Relaxed structures from a DFT study of an adlayer of CH3O on Pt(111)

They can include metastable forms and reference structures, such as a clean host or a free molecule. Learned potentials proposed many of the starting structures, and made any amorphous part.

A slab (C12H36O12Pt76), relaxed in rev-vdW-DF2 with the first 38 atoms held:
136
Lattice="12.1874 0 0 -6.0937 10.5546 0 0 0 25" pbc="T T F"
Pt 0 0 6
Pt 4.811 0.555 6
Pt 9.622 1.111 6
Pt 2.245 1.667 6
Pt 7.056 2.222 6
Pt -0.321 2.777 6
Pt 4.49 3.333 6
Pt 9.301 3.889 6
Pt 1.924 4.444 6
Pt 6.735 5 6
Pt -0.641 5.555 6
Pt 4.169 6.111 6
Pt -3.207 6.666 6
Pt 1.604 7.222 6
Pt 6.414 7.777 6
Pt -0.962 8.333 6
Pt 3.849 8.888 6
Pt -3.528 9.444 6
Pt 1.283 9.999 6
Pt 3.207 0.37 8.283
Pt 8.018 0.926 8.283
Pt 0.641 1.481 8.283
Pt 5.452 2.037 8.283
Pt 10.263 2.592 8.283
Pt 2.886 3.148 8.283
Pt 7.697 3.703 8.283
Pt 0.321 4.259 8.283
Pt 5.132 4.814 8.283
Pt -2.245 5.37 8.283
Pt 2.566 5.925 8.283
Pt 7.377 6.481 8.283
Pt 0 7.036 8.283
Pt 4.811 7.592 8.283
Pt -2.566 8.147 8.283
Pt 2.245 8.703 8.283
Pt -5.132 9.258 8.283
Pt -0.321 9.814 8.283
Pt 4.49 10.369 8.283
Pt 6.439 0.779 10.467
Pt 3.798 1.832 10.491
Pt 6.138 3.532 10.487
Pt 3.504 4.57 10.536
Pt 5.811 6.26 10.484
Pt 3.22 7.392 10.47
Pt -4.156 7.946 10.463
Pt 0.671 8.502 10.48
Pt -1.918 9.621 10.511
Pt 1.547 0.18 10.589
Pt 8.725 2.481 10.633
Pt 8.403 5.203 10.641
Pt 0.988 5.712 10.633
Pt -1.549 6.842 10.598
Pt 5.39 9.111 10.564
Pt 2.879 10.244 10.569
Pt 11.201 1.335 10.726
Pt 1.246 2.943 10.713
Pt -1.234 4.101 10.73
Pt 4.795 0.489 12.646
Pt 7.193 2.255 12.727
Pt 4.522 3.356 12.695
Pt 4.242 6.067 12.697
Pt 6.418 7.728 12.688
Pt -3.53 9.363 12.749
Pt 1.306 9.994 12.699
Pt -3.159 6.658 12.846
Pt 1.708 7.092 12.779
Pt -0.854 8.215 12.773
Pt 3.887 8.792 12.822
Pt 2.303 1.541 12.915
Pt 6.787 5.023 12.88
Pt 9.65 1.027 13.037
Pt 2.019 4.324 13.002
Pt 6.095 10.446 12.956
Pt 9.383 3.897 13.068
Pt -0.533 5.467 13.073
Pt -0.249 2.666 13.151
O 5.62 1.956 14.144
O -0.048 9.489 14.371
O 2.594 8.129 14.453
O -3.511 7.722 14.574
O 6.388 4.688 14.818
O 8.843 0.889 14.875
O 2.714 1.491 14.869
O -0.243 6.24 14.91
O 6.148 10.328 14.938
O 9.261 4.473 14.972
O 2.204 4.588 14.964
O -0.581 2.734 15.107
H 4.289 4.565 15.236
H -2.242 10.324 15.228
H 3.875 6.691 15.268
H 6.847 8.399 15.32
H 5.069 8.599 15.369
C 3.005 7.312 15.537
H -4.016 10.16 15.468
C 2.931 0.289 15.559
C 5.833 1.868 15.554
H -1.689 7.93 15.567
C 6.028 9.089 15.588
H 6.76 1.303 15.727
C 3.349 4.204 15.689
H 5.78 6.469 15.723
C -2.72 7.606 15.74
C 0.356 9.164 15.697
H 8.031 3.029 15.825
H 3.41 3.108 15.786
C 6.542 5.675 15.801
H 7.537 6.135 15.769
H 2.176 6.639 15.8
H 0.491 8.081 15.811
H 5.929 2.888 15.95
H 1.294 9.685 15.922
C 9.57 0.438 15.987
H 10.601 0.816 15.988
H 4.982 1.36 16.017
C 8.945 3.6 16.022
H 3.504 9.892 16.032
C 0.321 2.424 16.137
H 1.247 3.005 16.063
H -1.116 4.762 16.07
C -0.326 5.524 16.113
H -2.701 6.555 16.067
H 0.558 1.35 16.166
H 9.774 2.911 16.23
H 0.633 5.042 16.354
H 3.26 7.955 16.398
H -0.43 9.514 16.391
H -3.19 8.228 16.525
H 3.038 0.553 16.633
H 3.247 4.65 16.7
H 6.075 9.291 16.679
H 6.417 5.174 16.782
H 9.05 0.814 16.892
H 8.776 4.238 16.914
H -0.575 6.253 16.911
H -0.2 2.702 17.077

A slab (C12H36O12Pt76), relaxed in rev-vdW-DF2 with the first 38 atoms held:
136
Lattice="12.1874 0 0 -6.0937 10.5546 0 0 0 25" pbc="T T F"
Pt 0 0 6
Pt 4.811 0.555 6
Pt 9.622 1.111 6
Pt 2.245 1.667 6
Pt 7.056 2.222 6
Pt -0.321 2.777 6
Pt 4.49 3.333 6
Pt 9.301 3.889 6
Pt 1.924 4.444 6
Pt 6.735 5 6
Pt -0.641 5.555 6
Pt 4.169 6.111 6
Pt -3.207 6.666 6
Pt 1.604 7.222 6
Pt 6.414 7.777 6
Pt -0.962 8.333 6
Pt 3.849 8.888 6
Pt -3.528 9.444 6
Pt 1.283 9.999 6
Pt 3.207 0.37 8.283
Pt 8.018 0.926 8.283
Pt 0.641 1.481 8.283
Pt 5.452 2.037 8.283
Pt 10.263 2.592 8.283
Pt 2.886 3.148 8.283
Pt 7.697 3.703 8.283
Pt 0.321 4.259 8.283
Pt 5.132 4.814 8.283
Pt -2.245 5.37 8.283
Pt 2.566 5.925 8.283
Pt 7.377 6.481 8.283
Pt 0 7.036 8.283
Pt 4.811 7.592 8.283
Pt -2.566 8.147 8.283
Pt 2.245 8.703 8.283
Pt -5.132 9.258 8.283
Pt -0.321 9.814 8.283
Pt 4.49 10.369 8.283
Pt 6.439 0.778 10.466
Pt 3.798 1.831 10.491
Pt 6.139 3.531 10.487
Pt 3.503 4.57 10.536
Pt 5.812 6.259 10.484
Pt 3.22 7.391 10.47
Pt -4.155 7.945 10.463
Pt 0.671 8.501 10.481
Pt -1.916 9.62 10.511
Pt 1.547 0.18 10.587
Pt 8.725 2.48 10.632
Pt 8.403 5.202 10.643
Pt 0.987 5.711 10.633
Pt -1.549 6.842 10.6
Pt 5.391 9.109 10.563
Pt 2.879 10.242 10.569
Pt 11.201 1.334 10.726
Pt 1.247 2.943 10.712
Pt -1.234 4.1 10.731
Pt 4.796 0.488 12.646
Pt 7.195 2.253 12.727
Pt 4.522 3.355 12.694
Pt 4.243 6.065 12.697
Pt 6.42 7.726 12.687
Pt -3.528 9.362 12.746
Pt 1.306 9.991 12.7
Pt -3.157 6.658 12.85
Pt 1.708 7.09 12.78
Pt -0.854 8.213 12.776
Pt 3.888 8.789 12.82
Pt 2.303 1.538 12.914
Pt 6.789 5.021 12.882
Pt 9.651 1.024 13.036
Pt 2.019 4.321 13.002
Pt 6.096 10.443 12.954
Pt 9.384 3.895 13.069
Pt -0.532 5.465 13.075
Pt -0.248 2.663 13.151
O 5.621 1.95 14.143
O -0.049 9.482 14.373
O 2.594 8.123 14.455
O -3.513 7.703 14.584
O 6.386 4.68 14.819
O 8.844 0.881 14.874
O 2.717 1.48 14.868
O -0.241 6.231 14.915
O 6.147 10.318 14.937
O 9.263 4.465 14.974
O 2.204 4.578 14.965
O -0.582 2.721 15.108
H 4.289 4.555 15.233
H -2.246 10.308 15.224
H 3.874 6.681 15.266
H 6.849 8.39 15.317
H 5.07 8.584 15.357
C 3.004 7.302 15.536
H -4.021 10.15 15.464
C 2.929 0.276 15.556
C 5.834 1.853 15.552
H -1.692 7.907 15.579
C 6.027 9.077 15.582
H 6.764 1.293 15.721
C 3.351 4.192 15.687
H 5.771 6.452 15.738
C -2.722 7.582 15.749
C 0.352 9.151 15.698
H 8.027 3.024 15.825
H 3.411 3.096 15.781
C 6.54 5.663 15.806
H 7.531 6.13 15.771
H 2.175 6.63 15.798
H 0.486 8.068 15.809
H 1.292 9.669 15.927
C 9.571 0.427 15.984
H 10.603 0.804 15.984
H 4.986 1.339 16.012
H 5.924 2.871 15.954
C 8.944 3.591 16.022
H 3.503 9.882 16.027
C 0.323 2.412 16.136
H 1.248 2.995 16.059
H -1.107 4.743 16.066
C -0.324 5.51 16.115
H -2.702 6.529 16.072
H 0.561 1.339 16.165
H 9.771 2.897 16.226
H 0.638 5.034 16.358
H 3.26 7.944 16.398
H -0.434 9.5 16.393
H -3.194 8.199 16.537
H 3.037 0.538 16.63
H 3.249 4.635 16.699
H 6.067 9.275 16.674
H 6.424 5.155 16.786
H 9.053 0.803 16.89
H 8.781 4.227 16.916
H -0.582 6.234 16.915
H -0.196 2.691 17.077

A slab (C12H36O12Pt76), relaxed in rev-vdW-DF2 with the first 38 atoms held:
136
Lattice="12.1874 0 0 -6.0937 10.5546 0 0 0 25" pbc="T T F"
Pt 0 0 6
Pt 4.811 0.555 6
Pt 9.622 1.111 6
Pt 2.245 1.667 6
Pt 7.056 2.222 6
Pt -0.321 2.777 6
Pt 4.49 3.333 6
Pt 9.301 3.889 6
Pt 1.924 4.444 6
Pt 6.735 5 6
Pt -0.641 5.555 6
Pt 4.169 6.111 6
Pt -3.207 6.666 6
Pt 1.604 7.222 6
Pt 6.414 7.777 6
Pt -0.962 8.333 6
Pt 3.849 8.888 6
Pt -3.528 9.444 6
Pt 1.283 9.999 6
Pt 3.207 0.37 8.283
Pt 8.018 0.926 8.283
Pt 0.641 1.481 8.283
Pt 5.452 2.037 8.283
Pt 10.263 2.592 8.283
Pt 2.886 3.148 8.283
Pt 7.697 3.703 8.283
Pt 0.321 4.259 8.283
Pt 5.132 4.814 8.283
Pt -2.245 5.37 8.283
Pt 2.566 5.925 8.283
Pt 7.377 6.481 8.283
Pt 0 7.036 8.283
Pt 4.811 7.592 8.283
Pt -2.566 8.147 8.283
Pt 2.245 8.703 8.283
Pt -5.132 9.258 8.283
Pt -0.321 9.814 8.283
Pt 4.49 10.369 8.283
Pt 6.436 0.777 10.467
Pt 3.8 1.83 10.494
Pt 6.136 3.533 10.485
Pt 3.508 4.571 10.541
Pt 5.81 6.272 10.494
Pt 3.222 7.394 10.471
Pt -4.161 7.947 10.464
Pt 0.674 8.5 10.498
Pt -1.916 9.613 10.502
Pt 1.548 0.178 10.595
Pt 8.724 2.481 10.64
Pt 8.393 5.203 10.633
Pt 0.994 5.707 10.639
Pt -1.537 6.843 10.569
Pt 5.396 9.105 10.571
Pt 2.885 10.246 10.566
Pt 11.202 1.332 10.724
Pt 1.249 2.941 10.712
Pt -1.234 4.096 10.724
Pt 4.782 0.479 12.641
Pt 7.186 2.257 12.733
Pt 4.525 3.357 12.703
Pt 4.245 6.074 12.704
Pt 6.439 7.731 12.735
Pt -3.585 9.417 12.722
Pt 1.343 10.024 12.698
Pt -3.2 6.611 12.777
Pt 1.724 7.073 12.792
Pt -0.8 8.224 12.751
Pt 3.89 8.79 12.825
Pt 2.299 1.572 12.921
Pt 6.766 5.01 12.885
Pt 2.021 4.324 13.012
Pt 6.059 10.48 12.958
Pt 9.647 1.045 13.055
Pt 9.381 3.889 13.075
Pt -0.538 5.47 13.053
Pt -0.252 2.679 13.16
O 5.62 1.958 14.15
O -2.744 7.981 14.305
O 0.002 9.541 14.344
O 2.589 8.124 14.459
O 6.359 4.672 14.825
O 8.866 0.919 14.904
O 2.708 1.527 14.876
O -0.363 6.263 14.903
O 6.197 10.286 14.939
O 9.254 4.506 14.968
O 2.188 4.596 14.975
H 6.666 8.257 14.978
O -0.594 2.713 15.118
H 4.271 4.594 15.253
H 3.871 6.708 15.311
H -2.215 10.39 15.251
H 4.996 8.663 15.456
C 6.034 9.023 15.499
H -3.988 10.183 15.46
C 2.942 0.332 15.568
C 5.85 1.878 15.558
C 2.989 7.321 15.557
H 6.789 1.33 15.722
C 3.335 4.224 15.705
C -2.812 7.695 15.698
C 0.353 9.176 15.672
H 3.406 3.129 15.801
C 6.539 5.645 15.813
H 7.537 6.097 15.766
H 5.772 6.439 15.773
H -2.69 6.614 15.844
H 2.163 6.644 15.814
H 0.393 8.083 15.772
H 8.014 3.106 15.883
H 1.324 9.617 15.93
C 9.598 0.456 16.006
H 10.647 0.781 15.976
H 5.012 1.357 16.032
H 5.93 2.899 15.952
C 8.957 3.645 16.034
H -1.042 4.678 16.047
C 0.318 2.429 16.149
H 1.225 3.039 16.073
C -0.357 5.533 16.1
H -3.773 8.029 16.117
H 3.478 9.911 16.075
H 0.583 1.363 16.181
H 9.771 2.928 16.203
H -1.995 8.223 16.21
H 0.652 5.167 16.347
H 3.22 7.975 16.417
H -0.417 9.584 16.352
H 3.021 0.597 16.644
H 6.354 9.072 16.561
H 3.224 4.668 16.716
H 6.444 5.134 16.793
H 9.122 0.874 16.917
H 8.858 4.289 16.932
H -0.702 6.217 16.903
H -0.21 2.696 17.088

A slab (C12H36O12Pt76), relaxed in rev-vdW-DF2 with the first 38 atoms held:
136
Lattice="12.1874 0 0 -6.0937 10.5546 0 0 0 25" pbc="T T F"
Pt 0 0 6
Pt 4.811 0.555 6
Pt 9.622 1.111 6
Pt 2.245 1.667 6
Pt 7.056 2.222 6
Pt -0.321 2.777 6
Pt 4.49 3.333 6
Pt 9.301 3.889 6
Pt 1.924 4.444 6
Pt 6.735 5 6
Pt -0.641 5.555 6
Pt 4.169 6.111 6
Pt -3.207 6.666 6
Pt 1.604 7.222 6
Pt 6.414 7.777 6
Pt -0.962 8.333 6
Pt 3.849 8.888 6
Pt -3.528 9.444 6
Pt 1.283 9.999 6
Pt 3.207 0.37 8.283
Pt 8.018 0.926 8.283
Pt 0.641 1.481 8.283
Pt 5.452 2.037 8.283
Pt 10.263 2.592 8.283
Pt 2.886 3.148 8.283
Pt 7.697 3.703 8.283
Pt 0.321 4.259 8.283
Pt 5.132 4.814 8.283
Pt -2.245 5.37 8.283
Pt 2.566 5.925 8.283
Pt 7.377 6.481 8.283
Pt 0 7.036 8.283
Pt 4.811 7.592 8.283
Pt -2.566 8.147 8.283
Pt 2.245 8.703 8.283
Pt -5.132 9.258 8.283
Pt -0.321 9.814 8.283
Pt 4.49 10.369 8.283
Pt 6.46 0.733 10.515
Pt 3.823 1.852 10.488
Pt 1.26 2.935 10.521
Pt 6.112 3.512 10.478
Pt 3.563 4.626 10.549
Pt 8.342 5.173 10.493
Pt 0.976 5.753 10.465
Pt -1.62 6.853 10.458
Pt 0.673 8.546 10.508
Pt -1.947 9.607 10.498
Pt 8.667 2.385 10.636
Pt -1.303 4.06 10.578
Pt 5.75 6.36 10.551
Pt 3.229 7.435 10.635
Pt -4.228 8.018 10.584
Pt 1.598 0.198 10.675
Pt 11.249 1.31 10.697
Pt 5.444 9.126 10.688
Pt 2.927 10.214 10.657
Pt 4.804 0.558 12.659
Pt 1.895 4.449 12.694
Pt 6.725 5.066 12.71
Pt -0.688 5.536 12.684
Pt -3.216 6.696 12.729
Pt -1.005 8.384 12.686
Pt 7.084 2.291 12.823
Pt 4.536 3.36 12.76
Pt 1.671 7.236 12.76
Pt 2.315 1.658 12.887
Pt -0.284 2.779 12.929
Pt 9.264 3.973 12.892
Pt 4.117 6.056 12.913
Pt -3.54 9.442 12.939
Pt 1.231 10.014 12.873
Pt 9.589 1.186 13.004
Pt 6.43 7.751 12.965
Pt 3.869 8.91 12.991
Pt 12.172 0.012 13.094
O -0.009 7.004 14.209
O 5.702 2.568 14.457
O 0.082 3.73 14.691
O 2.628 2.322 14.757
O -2.688 9.353 14.775
O 1.171 9.731 14.844
O 9.896 1.475 14.932
O 8.916 4.065 14.859
O 4.142 5.718 14.876
O 3.798 9.219 14.925
O 0.519 0.152 15.02
O 6.417 7.689 14.957
H 6.957 5.674 15.056
H -2.834 6.08 15.124
H 2.083 5.765 15.248
H 2.841 4.153 15.361
H -0.831 9.737 15.42
H 6.097 0.756 15.538
H -1.515 4.929 15.514
C 2.999 5.231 15.543
H 4.034 1.016 15.579
H 7.944 1.84 15.551
C 5.942 3.318 15.647
C -2.603 5.07 15.552
C -0.074 7.003 15.635
H 2.491 7.773 15.618
C 0.133 10.224 15.646
H 6.988 3.664 15.681
H 5.272 4.188 15.67
C 6.692 6.537 15.701
C 3.094 1.533 15.817
H 0.534 2.047 15.805
C 8.878 1.378 15.891
C 0.093 3.044 15.918
C 3.42 8.29 15.891
H -4.378 8.904 15.886
C -3.284 8.866 15.943
H 0.188 6.005 16.017
H -1.091 7.268 15.95
H 0.627 7.753 16.021
H 2.342 0.789 16.11
H 4.209 7.545 16.074
H -2.986 7.818 16.133
H 8.685 0.328 16.152
H 11.022 0.312 16.225
C 5.897 10.356 16.174
H -0.93 2.946 16.322
H 5.811 6.247 16.298
H 5.755 9.27 16.254
H 7.541 6.724 16.382
H 5.739 2.657 16.509
H 0.715 3.632 16.623
H 9.238 5.051 16.606
H 3.161 5.402 16.628
H 3.269 2.223 16.668
H 0.409 10.008 16.7
H 9.227 1.931 16.786
H 3.236 8.865 16.822
H -2.935 9.482 16.796
H 0.428 0.143 17.026

A slab (C13H39O13Pt76), relaxed in rev-vdW-DF2 with the first 38 atoms held:
141
Lattice="12.1874 0 0 -6.0937 10.5546 0 0 0 25" pbc="T T F"
Pt 0 0 6
Pt 4.811 0.555 6
Pt 9.622 1.111 6
Pt 2.245 1.667 6
Pt 7.056 2.222 6
Pt -0.321 2.777 6
Pt 4.49 3.333 6
Pt 9.301 3.889 6
Pt 1.924 4.444 6
Pt 6.735 5 6
Pt -0.641 5.555 6
Pt 4.169 6.111 6
Pt -3.207 6.666 6
Pt 1.604 7.222 6
Pt 6.414 7.777 6
Pt -0.962 8.333 6
Pt 3.849 8.888 6
Pt -3.528 9.444 6
Pt 1.283 9.999 6
Pt 3.207 0.37 8.283
Pt 8.018 0.926 8.283
Pt 0.641 1.481 8.283
Pt 5.452 2.037 8.283
Pt 10.263 2.592 8.283
Pt 2.886 3.148 8.283
Pt 7.697 3.703 8.283
Pt 0.321 4.259 8.283
Pt 5.132 4.814 8.283
Pt -2.245 5.37 8.283
Pt 2.566 5.925 8.283
Pt 7.377 6.481 8.283
Pt 0 7.036 8.283
Pt 4.811 7.592 8.283
Pt -2.566 8.147 8.283
Pt 2.245 8.703 8.283
Pt -5.132 9.258 8.283
Pt -0.321 9.814 8.283
Pt 4.49 10.369 8.283
Pt 1.596 0.202 10.493
Pt 6.405 0.755 10.536
Pt 11.245 1.309 10.497
Pt 3.859 1.883 10.495
Pt 8.642 2.42 10.489
Pt -1.255 4.108 10.491
Pt -4.15 7.981 10.512
Pt -1.896 9.611 10.496
Pt 2.894 10.182 10.513
Pt 1.288 2.995 10.603
Pt 8.358 5.21 10.581
Pt 5.773 6.264 10.551
Pt -1.589 6.836 10.62
Pt 3.205 7.38 10.624
Pt 0.645 8.469 10.558
Pt 5.437 9.087 10.555
Pt 6.104 3.518 10.656
Pt 3.545 4.627 10.65
Pt 0.978 5.75 10.68
Pt 4.898 0.566 12.716
Pt 9.607 1.052 12.681
Pt 2.231 1.76 12.729
Pt -0.276 2.824 12.749
Pt 9.302 3.931 12.707
Pt 6.411 7.782 12.736
Pt -3.571 9.425 12.691
Pt 1.295 9.951 12.736
Pt 0.023 -0.001 12.841
Pt 3.85 8.896 12.829
Pt 7.059 2.17 12.918
Pt 1.972 4.486 12.948
Pt 6.794 4.964 12.892
Pt 4.261 6.161 12.946
Pt -3.222 6.697 12.9
Pt -0.96 8.38 12.853
Pt 4.538 3.364 12.966
Pt -0.641 5.62 12.971
Pt 1.662 7.186 13.028
O 3.171 0.405 14.145
O 10.326 2.546 14.207
O -3.895 7.553 14.661
O 0.169 0.399 14.812
O 7.609 1.698 14.826
O -1.261 8.462 14.82
O 3.856 8.94 14.797
O 4.386 2.801 14.887
O 1.886 4.51 14.916
O 6.902 4.97 14.86
O -1.156 5.228 14.872
O 4.3 6.138 14.924
O 1.36 7.485 14.974
H 9.662 0.4 15.143
H 8.964 5.032 15.222
H 6.044 7.245 15.222
H 2.103 9.953 15.216
H -0.637 10.397 15.18
H 0.488 3.023 15.3
H 8.194 3.43 15.3
H 2.205 2.529 15.362
C 3.182 9.974 15.441
C 8.046 4.495 15.509
C 3.07 0.367 15.57
C 10.415 2.491 15.637
C 1.502 3.339 15.579
H 0.525 9.114 15.624
H -4.979 9.285 15.629
C -0.54 9.378 15.583
H 5.764 1.636 15.781
C 5.22 6.762 15.772
H 5.441 9.311 15.777
C 6.339 9.937 15.78
H 2.1 0.769 15.864
H -0.987 1.772 15.902
H -2.936 9.879 15.882
H 3.873 0.968 16.008
C 6.84 1.607 15.992
H 9.45 2.155 16.035
H -1.538 3.492 16.009
C 4.488 3.617 16.021
H 3.789 4.462 15.974
C -0.586 5.756 16.036
H -0.597 6.855 16.032
C -3.53 7.321 16
H 2.392 6.086 16.125
H -2.646 6.69 16.081
C 2.063 7.136 16.128
H 5.507 4.008 16.152
H 0.437 5.4 16.183
H 2.933 7.776 16.292
H 4.714 7.525 16.386
H 7.087 0.665 16.518
H 5.657 6.009 16.452
H 7.819 6.848 16.541
H -3.299 8.275 16.504
H 3.327 9.85 16.535
H 7.877 4.631 16.599
H -0.947 9.359 16.616
H 7.067 2.449 16.676
H 1.528 3.548 16.669
H -5.763 10.433 16.769
H 4.228 2.979 16.892
H -1.209 5.395 16.883
H 1.356 7.289 16.969

A slab (C13H39O13Pt76), relaxed in rev-vdW-DF2 with the first 38 atoms held:
141
Lattice="12.1874 0 0 -6.0937 10.5546 0 0 0 25" pbc="T T F"
Pt 0 0 6
Pt 4.811 0.555 6
Pt 9.622 1.111 6
Pt 2.245 1.667 6
Pt 7.056 2.222 6
Pt -0.321 2.777 6
Pt 4.49 3.333 6
Pt 9.301 3.889 6
Pt 1.924 4.444 6
Pt 6.735 5 6
Pt -0.641 5.555 6
Pt 4.169 6.111 6
Pt -3.207 6.666 6
Pt 1.604 7.222 6
Pt 6.414 7.777 6
Pt -0.962 8.333 6
Pt 3.849 8.888 6
Pt -3.528 9.444 6
Pt 1.283 9.999 6
Pt 3.207 0.37 8.283
Pt 8.018 0.926 8.283
Pt 0.641 1.481 8.283
Pt 5.452 2.037 8.283
Pt 10.263 2.592 8.283
Pt 2.886 3.148 8.283
Pt 7.697 3.703 8.283
Pt 0.321 4.259 8.283
Pt 5.132 4.814 8.283
Pt -2.245 5.37 8.283
Pt 2.566 5.925 8.283
Pt 7.377 6.481 8.283
Pt 0 7.036 8.283
Pt 4.811 7.592 8.283
Pt -2.566 8.147 8.283
Pt 2.245 8.703 8.283
Pt -5.132 9.258 8.283
Pt -0.321 9.814 8.283
Pt 4.49 10.369 8.283
Pt 1.603 0.177 10.536
Pt 6.401 0.751 10.532
Pt 11.261 1.295 10.495
Pt 3.858 1.887 10.494
Pt 8.641 2.39 10.483
Pt -1.244 4.103 10.477
Pt 8.321 5.139 10.512
Pt -1.533 6.846 10.531
Pt -4.178 7.953 10.49
Pt 0.649 8.493 10.545
Pt 2.913 10.18 10.516
Pt 1.303 2.996 10.594
Pt 5.77 6.306 10.617
Pt 3.213 7.395 10.64
Pt 5.449 9.079 10.589
Pt -1.968 9.615 10.556
Pt 6.085 3.52 10.673
Pt 3.559 4.642 10.673
Pt 1.014 5.75 10.684
Pt 4.933 0.596 12.715
Pt 9.631 1.048 12.689
Pt 2.232 1.758 12.712
Pt -0.259 2.836 12.738
Pt 9.322 3.91 12.687
Pt -3.135 6.593 12.66
Pt 1.329 9.958 12.733
Pt 6.475 7.637 12.827
Pt -0.935 8.405 12.827
Pt -3.557 9.282 12.818
Pt 0.015 0.021 12.865
Pt 7.095 2.169 12.922
Pt 6.817 4.916 12.931
Pt -0.607 5.634 12.928
Pt 3.897 8.865 12.851
Pt 4.539 3.365 12.985
Pt 1.966 4.479 12.989
Pt 4.249 6.131 13.019
Pt 1.663 7.191 13.014
O 3.184 0.456 14.089
O 10.337 2.58 14.196
O -4.642 8.505 14.518
O 7.655 1.848 14.85
O -1.025 5.178 14.844
O -1.347 8.54 14.777
O 3.825 8.934 14.819
O 0.12 0.488 14.858
O 4.382 2.811 14.899
O 6.945 5.142 14.89
H -3.251 6.991 14.915
O 1.276 7.567 14.932
O 1.889 4.479 14.964
O 4.144 6.146 14.998
H 2.041 9.951 15.039
H 0.913 2.629 15.128
H 9.603 0.39 15.195
H -0.728 10.47 15.177
H 9.001 5.088 15.257
H 5.719 7.438 15.39
C -3.949 7.681 15.432
C 3.089 9.953 15.407
C 2.971 0.509 15.507
H 8.13 3.565 15.5
C 10.404 2.581 15.626
C 8.052 4.65 15.6
C -0.655 9.45 15.581
H 2.001 0.972 15.678
C 1.362 3.433 15.734
H -0.691 7.014 15.739
H 0.406 9.184 15.668
H 5.799 1.648 15.76
H 5.499 9.307 15.762
H -0.904 2.007 15.924
C 5.033 6.751 15.893
H -3.121 10.041 15.89
H 3.769 1.092 15.971
C 6.872 1.625 15.987
H 9.49 2.121 16.018
H -1.699 3.614 15.972
C 4.543 3.627 16.025
H 3.813 4.447 16.03
C -0.928 5.972 15.986
H 7.512 7.091 16.003
C 6.042 10.232 15.987
H 5.557 4.048 16.083
H 2.101 6.063 16.109
C 1.876 7.141 16.118
H -3.35 8.3 16.117
H 2.789 7.703 16.332
H 7.13 0.65 16.443
H 2.159 2.992 16.356
H 0.582 3.832 16.405
H 5.616 5.99 16.436
H -1.894 5.965 16.532
H 3.08 9.787 16.504
H -5.186 9.974 16.468
H 4.46 7.334 16.637
H -1.111 9.431 16.591
H 11.525 0.235 16.729
H 7.067 2.417 16.738
H 7.895 4.915 16.667
H -0.148 5.572 16.66
H 4.374 2.978 16.91
H 1.145 7.349 16.925
